Relaxed crystal structures

Fe3Ge2 (P-6m2), relaxed in r2SCAN:
{"group": "P-6m2", "cell": {"a": 4.003, "c": 4.955}, "sites": [["Fe", "1a", 0, 0, 0], ["Fe", "2h", "1/3", "2/3", 0.2565], ["Ge", "1b", 0, 0, 0.5], ["Ge", "1e", "2/3", "1/3", 0]]}

ZrFe3Ge2 (P21/m), relaxed in r2SCAN:
{"group": "P2_1/m", "cell": {"a": 5.909, "b": 3.91, "c": 7.694, "beta": 84.39}, "sites": [["Zr", "2e", 0.0527, 0.25, 0.6791], ["Fe", "2e", 0.5487, 0.25, 0.8509], ["Fe", "2e", 0.1805, 0.25, 0.0467], ["Fe", "2e", 0.6266, 0.25, 0.4737], ["Ge", "2e", 0.7449, 0.25, 0.1378], ["Ge", "2e", 0.2714, 0.25, 0.3458]]}

Fe9ZnGe2 (P4/mmm), relaxed in r2SCAN:
{"group": "P4/mmm", "cell": {"a": 3.652, "c": 10.851}, "sites": [["Zn", "1a", 0, 0, 0], ["Ge", "2g", 0, 0, 0.3314], ["Fe", "1c", 0.5, 0.5, 0], ["Fe", "2h", 0.5, 0.5, 0.3351], ["Fe", "4i", 0, 0.5, 0.1658], ["Fe", "2e", 0, 0.5, 0.5]]}
